Relaxed point defects in Cs3VSe4 (Pnma)

Each is one defect in a periodic cell, named by the atoms that it adds and removes. Nearby atoms may have rearranged, and its site needn't be the most stable one. Unless it was free, the lattice is the bulk crystal's, which may come from another functional.

Se in place of one V atom (Cs24Se33V7, charge -3), loosely relaxed in r2SCAN+rVV10:
64
Lattice="10.0443 0 10.0204 -10.0443 0 10.0204 0 -11.7551 10.0204" pbc="T T T"
Cs -1.445 -2.625 3.976
Se 1.789 -0.959 4.572
Cs -4.581 -0.445 7.087
Cs 5.493 -0.416 7.114
Se -2.11 -2.954 7.517
Se 2.928 -2.898 7.497
Cs 0.381 -5.469 7.92
Cs 0.379 -0.443 7.951
Se -0.469 -8.821 9.036
Se 3.292 -6.372 9.663
V -2.173 -2.923 9.799
Se -3.197 -1.01 10.445
Se 6.765 -1.112 10.549
Se 2.984 -8.797 10.648
Se -3.284 -4.758 10.556
Se -0.042 -2.939 10.635
Cs 3.574 -3.059 10.993
Cs -6.484 -2.786 10.986
Cs -0.126 -11.055 11.715
Cs -0.139 -6.571 11.71
Se -2.944 -8.813 12.509
Se 2.223 -8.801 12.968
Cs 4.68 -6.353 12.973
Cs -5.47 -6.306 12.973
Cs -1.446 -3.242 14
Se 4.978 -2.97 14.412
Se -5.072 -2.916 14.404
Se 1.787 -4.907 14.584
Se -8.334 -4.713 14.551
Se 1.719 -1.153 14.554
V -2.767 -8.818 14.761
V 7.278 -8.817 14.8
V 2.842 -3.009 15.253
V -7.205 -2.863 15.254
Se -1.675 -10.723 15.381
Se -1.666 -6.921 15.385
Se 8.34 -6.923 15.443
Se -4.883 -8.806 15.667
Se 5.163 -8.813 15.671
Cs 1.511 -8.832 16.156
Cs -8.476 -8.824 16.301
Cs 5.501 -5.472 17.143
Cs -4.574 -5.432 17.104
Se 2.926 -2.987 17.516
Se -2.109 -2.931 17.533
Cs 0.386 -0.42 17.931
Cs 0.387 -5.44 17.978
Cs 6.288 -8.852 19.093
Cs -3.851 -8.808 19.236
Se -0.017 -8.817 19.492
Se 3.19 -10.711 19.632
Se 3.209 -6.956 19.618
Se -6.754 -11.23 19.674
V -2.173 -2.955 19.817
V 2.115 -8.825 20.334
Se -3.191 -4.866 20.476
Se -0.04 -2.935 20.651
Cs -0.418 -11.353 22.179
Cs -0.41 -6.279 22.172
Se -2.832 -8.814 22.541
Se 2.071 -8.819 22.612
Cs -5.371 -11.262 22.977
Cs 4.587 -11.322 23.001
Se -1.707 -10.714 25.465

Cs in place of one Se atom (Cs25Se31V8, charge +1), loosely relaxed in r2SCAN+rVV10:
64
Lattice="10.0443 0 10.0204 -10.0443 0 10.0204 0 -11.7551 10.0204" pbc="T T T"
Cs -1.399 -2.626 4.054
Se 2.009 -0.885 4.485
Cs -4.626 -0.363 7.141
Cs 5.358 -0.462 7.173
Se -2.156 -3.01 7.486
Se 2.873 -2.956 7.463
Cs 0.445 -5.438 7.847
Cs 0.344 -0.501 7.942
Se -0.077 -8.814 9.209
V -2.228 -2.953 9.752
Se 3.195 -6.813 10.042
Se -3.229 -0.999 10.333
Se -3.343 -4.782 10.515
Se 6.704 -1.075 10.514
Se -0.107 -2.965 10.603
Cs 3.486 -3.019 10.998
Cs -6.559 -2.851 11.002
Cs -0.347 -11.267 11.881
Cs -0.346 -6.361 11.877
Se -2.855 -8.813 12.478
Cs -5.47 -6.366 12.938
Cs 2.796 -8.842 13.029
Cs 5.183 -5.91 13.192
Cs -1.396 -3.228 14.074
Se 1.987 -4.967 14.509
Se -8.38 -4.674 14.459
Se -5.042 -3.148 14.488
Se 4.991 -2.734 14.479
Se 1.661 -1.172 14.486
V -2.71 -8.815 14.742
V 7.134 -8.829 14.828
V 2.846 -2.96 15.224
V -7.189 -2.9 15.22
Se -1.589 -10.697 15.375
Se -1.591 -6.935 15.377
Se 8.21 -6.949 15.487
Se -4.824 -8.808 15.63
Se 5.017 -8.818 15.728
Cs 1.451 -8.813 16.428
Cs -4.632 -5.525 17.175
Cs 5.372 -5.423 17.189
Se -2.171 -2.88 17.515
Se 2.885 -2.923 17.488
Cs 0.432 -0.456 17.884
Cs 0.346 -5.372 17.971
Cs -3.677 -8.83 19.139
Cs 6.394 -8.832 19.083
Se -0.066 -8.808 19.546
Se 3.152 -10.698 19.584
V -7.883 -8.815 19.625
Se 3.168 -6.945 19.575
V -2.241 -2.919 19.782
Se -6.853 -10.824 20.039
V 2.1 -8.815 20.301
Se -3.255 -4.861 20.379
Se -0.119 -2.919 20.633
Cs -0.458 -11.344 22.134
Cs -0.473 -6.286 22.141
Se -3.054 -8.819 22.576
Se 2.078 -8.803 22.555
Cs 4.572 -11.257 22.957
Cs -4.837 -11.742 23.192
Se -1.843 -10.721 25.499
Cs 1.376 -8.864 25.867

Cs in place of one Se atom (Cs25Se31V8, charge +3), loosely relaxed in r2SCAN+rVV10:
64
Lattice="10.0443 0 10.0204 -10.0443 0 10.0204 0 -11.7551 10.0204" pbc="T T T"
Cs -1.518 -2.91 4.094
Se 1.672 -0.927 4.501
V 2.791 -2.739 5.275
Cs 5.809 -0.469 6.86
Cs -4.65 -0.557 7.132
Se -2.261 -3.132 7.562
Se 2.934 -2.638 7.57
Cs 0.007 -0.555 7.73
Cs 0.531 -5.327 7.997
Se 0.214 -8.826 9.267
Se 3.393 -6.939 9.556
V -2.26 -2.974 9.828
V 2.306 -8.836 10.17
Se 6.464 -1.214 10.44
Se -3.267 -1.03 10.433
Se -3.357 -4.8 10.614
Se -0.102 -2.903 10.61
Cs -6.587 -2.702 10.992
Cs 3.431 -3.552 11.105
Cs -0.569 -11.258 11.93
Cs -0.433 -6.415 11.99
Se 2.123 -8.872 12.42
Se -3.149 -8.798 12.429
Cs 4.681 -6.504 13.063
Cs -5.395 -6.147 13.196
Cs -1.508 -3.165 14.016
Se -5.159 -2.785 14.397
Se 1.757 -1.254 14.389
Se 4.929 -3.181 14.464
Se 1.727 -5.026 14.555
V -2.931 -8.802 14.699
Se -8.303 -4.669 14.718
V 7.303 -8.751 14.89
V 2.772 -3.113 15.21
Se -1.864 -10.721 15.304
Se -1.829 -6.932 15.358
Se 8.266 -6.807 15.56
Se -4.983 -8.806 15.677
Cs 1.331 -8.814 15.713
Se 5.173 -8.89 15.787
Cs -8.499 -8.595 15.968
Cs -4.695 -5.341 17.059
Cs 5.24 -5.501 17.179
Se -2.092 -2.984 17.544
Se 2.782 -3.026 17.477
Cs 0.263 -5.482 17.886
Cs 0.492 -0.477 17.91
Cs 6.918 -8.335 18.956
Cs -3.481 -8.773 19.084
Se 0.442 -9.005 19.299
Se -6.649 -10.707 19.531
Cs 3.334 -11.614 19.671
V -2.307 -3.015 19.798
Se 3.006 -6.257 20.03
V 2.259 -8.299 20.399
Se -3.231 -4.993 20.419
Se -0.213 -2.909 20.687
Cs -0.476 -11.331 22.202
Cs -0.37 -6.25 22.233
Se 2.5 -9.079 22.454
Se -2.801 -8.791 22.641
Cs -5.396 -11.226 22.941
Cs 4.91 -11.614 23.374
Se -1.495 -10.516 25.575

Cs in place of one Se atom (Cs25Se31V8, charge +2, atomic moments summing to 0.9 μB), loosely relaxed in r2SCAN+rVV10:
64
Lattice="10.0443 0 10.0204 -10.0443 0 10.0204 0 -11.7551 10.0204" pbc="T T T"
Cs -1.402 -2.657 4.068
Se 2.027 -0.883 4.465
Cs -4.591 -0.378 7.108
Cs 5.352 -0.466 7.179
Se -2.17 -3.003 7.485
Se 2.873 -2.965 7.461
Cs 0.408 -5.388 7.819
Cs 0.352 -0.504 7.934
Se -0.028 -8.813 9.25
V -2.245 -2.945 9.752
Se 3.204 -6.852 10.031
Se -3.256 -0.988 10.32
Se -3.351 -4.78 10.516
Se 6.698 -1.074 10.511
Se -0.122 -2.961 10.603
Cs -6.573 -2.936 11.017
Cs 3.476 -2.932 11.013
Cs -0.401 -11.322 11.936
Cs -0.399 -6.305 11.935
Se -2.846 -8.812 12.489
Cs -5.473 -6.378 12.941
Cs 2.875 -8.851 13.072
Cs 5.238 -5.86 13.237
Cs -4.778 -0.038 13.214
Cs -1.395 -3.197 14.091
Se 2.002 -4.966 14.492
Se -8.387 -4.678 14.455
Se -5.044 -3.175 14.49
Se 4.989 -2.706 14.479
Se 1.655 -1.163 14.484
V -2.721 -8.815 14.757
V 7.127 -8.831 14.827
V 2.845 -2.951 15.221
V -7.189 -2.907 15.215
Se -1.597 -10.692 15.391
Se -1.601 -6.938 15.396
Se 8.212 -6.952 15.483
Se -4.843 -8.808 15.647
Se 5.024 -8.818 15.76
Cs 1.447 -8.812 16.434
Cs -4.598 -5.509 17.145
Cs 5.364 -5.418 17.195
Se -2.18 -2.887 17.514
Se 2.886 -2.911 17.488
Cs 0.394 -0.508 17.859
Cs 0.356 -5.367 17.964
Cs -3.538 -8.829 19.088
Cs 6.337 -8.833 19.115
V -7.839 -8.815 19.539
Se -0.049 -8.806 19.544
Se 3.154 -10.706 19.589
Se 3.17 -6.936 19.58
V -2.255 -2.925 19.781
Se -6.842 -10.788 20.019
V 2.113 -8.815 20.298
Se -3.279 -4.867 20.369
Se -0.133 -2.922 20.633
Cs -0.459 -11.344 22.112
Cs -0.478 -6.286 22.121
Se -3.099 -8.819 22.577
Se 2.083 -8.806 22.551
Cs 4.571 -11.246 22.957
Se -1.843 -10.724 25.494
Cs 1.315 -8.875 25.789

V in place of one Se atom (Cs24Se31V9, charge +1), relaxed in r2SCAN+rVV10:
64
Lattice="10.0443 0 10.0204 -10.0443 0 10.0204 0 -11.7551 10.0204" pbc="T T T"
Cs -1.513 -2.93 4.107
Se 1.757 -1.024 4.563
Cs 5.438 -0.493 7.151
Cs -4.659 -0.439 7.203
Se 2.885 -2.948 7.525
Se -2.148 -2.912 7.598
Cs 0.399 -5.384 7.965
Cs 0.407 -0.484 7.983
Se 0.146 -8.797 9.411
Se 3.45 -6.786 9.908
V -2.231 -2.94 9.868
Se -3.33 -4.82 10.535
Se 6.743 -1.04 10.533
Se -3.282 -1.052 10.564
V 2.258 -8.786 10.686
Se -0.102 -2.952 10.707
Cs 3.516 -2.956 11.026
Cs -6.532 -2.912 11.036
Cs -0.456 -11.313 12.124
Cs -0.502 -6.305 12.144
Se -2.944 -8.824 12.623
Cs -5.481 -6.334 12.996
Cs 4.759 -6.202 13.174
Cs -1.506 -2.876 14.13
Se -5.127 -3.017 14.465
Se 4.91 -2.873 14.467
Se -8.363 -4.812 14.592
Se 1.73 -4.819 14.566
Se 1.695 -1.032 14.616
V 7.183 -8.821 14.837
V -2.867 -8.841 14.895
V -7.26 -2.945 15.28
V 2.777 -2.92 15.283
Se -1.772 -10.724 15.545
Se 8.253 -6.931 15.51
Se -1.746 -6.984 15.569
Se 5.056 -8.805 15.693
Se -5.005 -8.824 15.772
Cs 1.477 -8.857 16.044
Cs -4.618 -5.445 17.193
Cs 5.444 -5.391 17.162
Se 2.874 -2.946 17.548
Se -2.136 -2.962 17.616
Cs 0.41 -5.412 17.998
Cs 0.392 -0.492 17.996
V -7.498 -8.833 18.892
Cs -3.381 -8.835 19.103
Cs 6.511 -8.826 19.112
Se 0.108 -8.816 19.376
Se 3.302 -10.714 19.542
Se 3.311 -6.933 19.537
V -2.221 -2.931 19.887
Se -6.641 -10.848 20.006
V 2.242 -8.82 20.197
Se -3.288 -4.807 20.586
Se -0.095 -2.932 20.728
Cs -0.405 -11.292 22.102
Cs -0.411 -6.33 22.102
Se 2.149 -8.815 22.456
Se -2.941 -8.808 22.593
Cs 4.568 -11.306 23.007
Cs -5.251 -11.436 23.216
Se -1.8 -10.725 25.52
Cs 1.249 -8.845 25.667

V in place of one Se atom (Cs24Se31V9, charge +3, atomic moments summing to 1.7 μB), loosely relaxed in r2SCAN+rVV10:
64
Lattice="10.0443 0 10.0204 -10.0443 0 10.0204 0 -11.7551 10.0204" pbc="T T T"
Se 1.644 -1.013 4.609
V 2.678 -2.949 5.263
Cs 5.36 -0.507 7.148
Cs -4.548 -0.662 7.193
Se 2.807 -2.994 7.528
Se -2.082 -3.022 7.626
Cs 0.394 -5.443 7.944
Cs 0.426 -0.514 8.072
Se 0.737 -8.82 9.241
Se 3.736 -6.871 9.766
V -2.23 -3.074 9.894
V 2.685 -8.795 10.374
Se -3.289 -4.994 10.513
Se 6.754 -0.922 10.524
Se -3.345 -1.221 10.613
Se -0.118 -3.061 10.761
Cs -6.552 -3.14 11.011
Cs 3.494 -2.751 11.012
Cs -0.531 -11.315 12.22
Cs -0.521 -6.337 12.215
Se -3.088 -8.821 12.822
Cs -5.551 -6.296 13.067
Cs 4.742 -6.118 13.224
Cs 8.446 -3.043 14.12
Cs -1.594 -2.817 14.116
Se -5.241 -3.003 14.448
Se 4.81 -2.866 14.456
Se -8.451 -4.821 14.594
Se 1.644 -4.836 14.616
Se 1.599 -1.031 14.604
V 7.049 -8.828 14.825
V -3 -8.819 15.068
V 2.683 -2.909 15.286
Se 8.119 -6.927 15.488
Se -1.871 -10.642 15.703
Se 4.942 -8.813 15.702
Se -1.857 -6.997 15.687
Se -5.247 -8.806 16.1
Cs 1.443 -8.84 16.05
Cs 5.363 -5.381 17.159
Cs -4.545 -5.206 17.174
Se -2.074 -2.863 17.643
Se 2.815 -2.894 17.551
Cs 0.405 -0.467 17.976
V -6.73 -8.79 18.098
Cs 0.437 -5.378 18.085
Cs 6.518 -8.823 19.103
Cs -3.099 -8.683 19.123
Se 0.231 -8.822 19.358
Se 3.398 -10.722 19.615
Se 3.403 -6.931 19.611
Se -6.228 -10.678 19.788
V -2.222 -2.83 19.909
V 2.335 -8.825 20.234
Se -3.336 -4.701 20.595
Se -0.111 -2.842 20.782
Cs -0.472 -11.288 22.06
Cs -0.464 -6.356 22.066
Se 2.171 -8.822 22.489
Se -3.089 -8.821 22.577
Cs 4.494 -11.344 23.08
Cs -5.311 -11.508 23.237
Se -1.945 -10.742 25.501
Cs 0.954 -8.863 25.52

V in place of one Se atom (Cs24Se31V9, charge +2, atomic moments summing to 0.9 μB), loosely relaxed in r2SCAN+rVV10:
64
Lattice="10.0443 0 10.0204 -10.0443 0 10.0204 0 -11.7551 10.0204" pbc="T T T"
Cs -1.574 -2.854 4.087
Se 1.709 -0.943 4.599
V 2.709 -2.896 5.262
Cs 5.384 -0.488 7.16
Cs -4.589 -0.637 7.258
Se 2.802 -2.933 7.527
Se -2.083 -3.027 7.622
Cs 0.441 -5.455 7.924
Cs 0.386 -0.479 8.045
Se 0.601 -8.81 9.144
Se 3.58 -6.824 9.802
V -2.184 -3.094 9.89
V 2.552 -8.808 10.48
Se -3.256 -5 10.535
Se -3.285 -1.239 10.615
Se 6.793 -0.891 10.555
Se -0.063 -3.066 10.734
Cs -6.505 -3.07 11.01
Cs 3.53 -2.812 11.007
Cs -0.459 -11.233 12.134
Cs -0.465 -6.399 12.129
Se -3.145 -8.813 12.823
Cs -5.577 -6.265 13.064
Cs 4.802 -6.157 13.176
Cs -1.58 -2.991 14.106
Se -5.199 -2.99 14.477
Se 4.847 -2.885 14.471
Se 1.701 -4.915 14.601
Se -8.471 -4.733 14.578
Se 1.59 -1.123 14.582
V 7.093 -8.83 14.847
V -3.066 -8.811 15.078
V 2.713 -2.974 15.278
Se 8.153 -6.934 15.524
Se -1.926 -10.649 15.688
Se 4.972 -8.821 15.696
Se -1.915 -6.978 15.684
Cs 1.445 -8.829 16.031
Se -5.282 -8.808 16.132
Cs 5.39 -5.405 17.161
Cs -4.594 -5.228 17.263
Se 2.814 -2.951 17.542
Se -2.082 -2.854 17.649
Cs 0.452 -0.441 17.957
Cs 0.398 -5.405 18.06
V -6.821 -8.802 18.166
Cs 6.589 -8.82 19.093
Cs -3.208 -8.755 19.183
Se 0.172 -8.814 19.342
Se 3.358 -10.72 19.588
Se 3.371 -6.927 19.584
Se -6.427 -10.77 19.82
V -2.189 -2.798 19.917
V 2.292 -8.819 20.199
Se -3.267 -4.669 20.636
Se -0.068 -2.839 20.761
Cs -0.447 -11.328 22.073
Cs -0.45 -6.302 22.097
Se 2.151 -8.815 22.453
Se -2.974 -8.821 22.601
Cs 4.472 -11.355 23.077
Cs -5.245 -11.483 23.192
Se -1.92 -10.751 25.525
Cs 0.992 -8.879 25.52
